Relaxed surfaces of Ta5Si3N (P63/mcm)

Miller indices refer to the conventional cell with roughly a = 7.5 Å, c = 5.4 Å. A slab's termination, or an adsorbate's site, needn't be the most stable one. Unless it was free, the lattice is the bulk crystal's, which may come from another functional.

A (10-10) slab (4 N, 12 Si and 20 Ta atoms), relaxed in RPBE:
36
Lattice="5.4416 0 0 0 7.506 0 0 0 26.6699" pbc="T T F"
Si 1.36 2.238 7.401
Si 4.081 5.268 7.401
Ta 0 0 7.95
Ta 2.721 0 7.95
Ta 4.081 2.829 8.541
Ta 1.36 4.677 8.541
Si 4.081 0.695 10.071
Ta 1.36 2.009 10.115
N 0 3.753 10.076
N 2.721 3.753 10.076
Ta 4.081 5.497 10.115
Si 1.36 6.811 10.071
Ta 4.081 2.868 11.596
Ta 1.36 4.638 11.596
Ta 0 0 12.249
Ta 2.721 0 12.249
Si 1.36 2.235 12.726
Si 4.081 5.271 12.726
Si 4.081 1.518 13.944
Si 1.36 5.988 13.944
Ta 0 3.753 14.421
Ta 2.721 3.753 14.421
Ta 1.36 0.885 15.074
Ta 4.081 6.621 15.074
N 0 0 16.594
N 2.721 0 16.594
Ta 4.081 1.744 16.555
Si 1.36 3.058 16.598
Si 4.081 4.448 16.598
Ta 1.36 5.762 16.555
Ta 1.36 0.924 18.129
Ta 4.081 6.582 18.129
Ta 0 3.753 18.72
Ta 2.721 3.753 18.72
Si 4.081 1.515 19.269
Si 1.36 5.991 19.269

A (10-10) slab with OH added as an adsorbate (1 H, 8 N, 1 O, 24 Si and 40 Ta atoms), relaxed in RPBE with the first 36 atoms held:
74
Lattice="5.4416 7.506 0 -5.4416 7.506 0 0 0 26.6699" pbc="T T F"
Si 1.36 2.238 6.151
Si -1.36 5.268 6.151
Si 1.36 9.744 6.151
Si -1.36 12.774 6.151
Ta 0 0 6.7
Ta -2.721 7.506 6.7
Ta 0 7.506 6.7
Ta 2.721 7.506 6.7
Ta -1.36 2.829 7.291
Ta 1.36 4.677 7.291
Ta -1.36 10.335 7.291
Ta 1.36 12.183 7.291
N -2.721 3.753 8.826
N 0 3.753 8.826
N 2.721 3.753 8.826
Si -4.081 6.811 8.821
Si 1.36 6.811 8.821
Si -1.36 8.201 8.821
Si 4.081 8.201 8.821
N 0 11.259 8.826
Ta 1.36 2.009 8.865
Ta -1.36 5.497 8.865
Ta 1.36 9.515 8.865
Ta -1.36 13.003 8.865
Ta -1.36 2.868 10.346
Ta 1.36 4.638 10.346
Ta -1.36 10.374 10.346
Ta 1.36 12.144 10.346
Ta 0 0 10.999
Ta -2.721 7.506 10.999
Ta 0 7.506 10.999
Ta 2.721 7.506 10.999
Si 1.36 2.235 11.476
Si -1.36 5.271 11.476
Si 1.36 9.741 11.476
Si -1.36 12.777 11.476
Si -4.074 5.989 12.698
Si 1.353 5.989 12.698
Si -1.36 9.029 12.694
Si 4.081 9.026 12.687
Ta -2.721 3.752 13.172
Ta 0 3.752 13.172
Ta 2.721 3.758 13.175
Ta -0.001 11.264 13.175
Ta -1.36 6.614 13.803
Ta 4.081 6.623 13.83
Ta -4.06 8.389 13.826
Ta 1.339 8.389 13.826
N 0.005 0.025 15.314
Si 1.378 3.052 15.347
Si -1.36 4.454 15.347
Ta -4.063 5.759 15.32
Ta 1.342 5.759 15.32
N 2.716 7.531 15.314
Ta -1.36 9.261 15.313
Ta 4.081 9.263 15.292
Si 1.343 10.558 15.347
N -2.72 7.501 15.369
N -0.001 7.501 15.369
Si -1.36 11.95 15.355
Ta -1.36 6.635 16.826
Ta 4.081 6.577 16.892
Ta -4.153 8.436 16.887
Ta 1.432 8.436 16.887
Ta -2.747 3.794 17.47
Ta 0.026 3.794 17.47
Ta -2.716 11.239 17.473
Ta -0.004 11.239 17.473
Si 1.659 6.025 18.034
Si -1.36 8.997 18.02
Si 4.081 9.064 17.986
Si 1.062 13.531 18.034
O -1.36 5.179 18.561
H -1.36 5.441 19.497

A (10-10) slab with OH added as an adsorbate (1 H, 8 N, 1 O, 24 Si and 40 Ta atoms), relaxed in RPBE with the first 36 atoms held:
74
Lattice="5.4416 7.506 0 -5.4416 7.506 0 0 0 26.6699" pbc="T T F"
Si 1.36 2.238 6.151
Si -1.36 5.268 6.151
Si 1.36 9.744 6.151
Si -1.36 12.774 6.151
Ta 0 0 6.7
Ta -2.721 7.506 6.7
Ta 0 7.506 6.7
Ta 2.721 7.506 6.7
Ta -1.36 2.829 7.291
Ta 1.36 4.677 7.291
Ta -1.36 10.335 7.291
Ta 1.36 12.183 7.291
N -2.721 3.753 8.826
N 0 3.753 8.826
N 2.721 3.753 8.826
Si -4.081 6.811 8.821
Si 1.36 6.811 8.821
Si -1.36 8.201 8.821
Si 4.081 8.201 8.821
N 0 11.259 8.826
Ta 1.36 2.009 8.865
Ta -1.36 5.497 8.865
Ta 1.36 9.515 8.865
Ta -1.36 13.003 8.865
Ta -1.36 2.868 10.346
Ta 1.36 4.638 10.346
Ta -1.36 10.374 10.346
Ta 1.36 12.144 10.346
Ta 0 0 10.999
Ta -2.721 7.506 10.999
Ta 0 7.506 10.999
Ta 2.721 7.506 10.999
Si 1.36 2.235 11.476
Si -1.36 5.271 11.476
Si 1.36 9.741 11.476
Si -1.36 12.777 11.476
Si -4.076 5.987 12.697
Si 1.355 5.987 12.697
Si -1.36 9.028 12.688
Si 4.081 9.03 12.694
Ta -2.719 3.756 13.188
Ta -0.002 3.756 13.188
Ta 2.719 3.752 13.17
Ta 0.002 11.258 13.17
Ta -1.36 6.621 13.808
Ta 4.081 6.612 13.81
Ta -4.079 8.395 13.824
Ta 1.358 8.395 13.824
Ta -4.064 5.758 15.316
Ta 1.343 5.758 15.316
N -5.437 7.502 15.331
N -2.728 7.527 15.336
N 0.007 7.527 15.336
N 2.717 7.502 15.331
Ta 4.081 9.247 15.311
Ta -1.36 9.275 15.291
Si -1.36 11.951 15.34
Si 1.354 3.067 15.365
Si -1.36 4.447 15.393
Si 1.367 10.573 15.365
Ta 4.081 6.564 16.842
Ta -1.36 6.665 16.815
Ta -4.102 8.446 16.884
Ta 1.381 8.446 16.884
Ta 2.721 3.775 17.465
Ta -0.001 11.281 17.465
Ta -2.702 3.769 17.581
Ta -0.019 3.769 17.581
Si -4.161 6.024 18.021
Si 1.441 6.024 18.021
Si 4.081 8.944 17.978
Si -1.36 9.047 18.013
O -1.36 4.163 19.236
H -1.36 5.063 19.603

A (10-10) slab with OH added as an adsorbate (1 H, 8 N, 1 O, 24 Si and 40 Ta atoms), relaxed in RPBE with the first 36 atoms held:
74
Lattice="5.4416 7.506 0 -5.4416 7.506 0 0 0 26.6699" pbc="T T F"
Si 1.36 2.238 6.151
Si -1.36 5.268 6.151
Si 1.36 9.744 6.151
Si -1.36 12.774 6.151
Ta 0 0 6.7
Ta -2.721 7.506 6.7
Ta 0 7.506 6.7
Ta 2.721 7.506 6.7
Ta -1.36 2.829 7.291
Ta 1.36 4.677 7.291
Ta -1.36 10.335 7.291
Ta 1.36 12.183 7.291
N -2.721 3.753 8.826
N 0 3.753 8.826
N 2.721 3.753 8.826
Si -4.081 6.811 8.821
Si 1.36 6.811 8.821
Si -1.36 8.201 8.821
Si 4.081 8.201 8.821
N 0 11.259 8.826
Ta 1.36 2.009 8.865
Ta -1.36 5.497 8.865
Ta 1.36 9.515 8.865
Ta -1.36 13.003 8.865
Ta -1.36 2.868 10.346
Ta 1.36 4.638 10.346
Ta -1.36 10.374 10.346
Ta 1.36 12.144 10.346
Ta 0 0 10.999
Ta -2.721 7.506 10.999
Ta 0 7.506 10.999
Ta 2.721 7.506 10.999
Si 1.36 2.235 11.476
Si -1.36 5.271 11.476
Si 1.36 9.741 11.476
Si -1.36 12.777 11.476
Si -4.075 5.987 12.691
Si 1.361 5.981 12.697
Si -1.367 9.025 12.692
Si 4.079 9.031 12.695
Ta 2.717 3.747 13.189
Ta -2.717 3.76 13.188
Ta 0 3.753 13.191
Ta 0 11.259 13.152
Ta -1.357 6.618 13.824
Ta 4.074 6.616 13.804
Ta -4.083 8.393 13.822
Ta 1.363 8.395 13.805
Ta -4.072 5.749 15.3
Ta 1.368 5.762 15.323
N -2.722 7.507 15.338
N -0.006 7.518 15.328
N 2.719 7.505 15.334
Ta 4.069 9.247 15.314
Ta -1.371 9.264 15.3
Si 1.311 10.568 15.338
Si -1.307 11.951 15.339
N 0.005 15.002 15.323
Si 1.286 3.068 15.396
Si -1.285 4.437 15.398
Ta 4.116 6.582 16.842
Ta 1.327 8.435 16.843
Ta -1.376 6.606 16.868
Ta -4.068 8.41 16.868
Ta 2.724 3.784 17.425
Ta 2.721 11.23 17.428
Ta 0.003 11.26 17.503
Ta 0.003 3.762 17.875
Si -4.049 5.982 18.015
Si 1.445 6.065 17.994
Si -1.391 9.033 18.015
Si 4.013 8.953 17.988
O -0.062 3.743 19.814
H 0.422 4.397 20.341
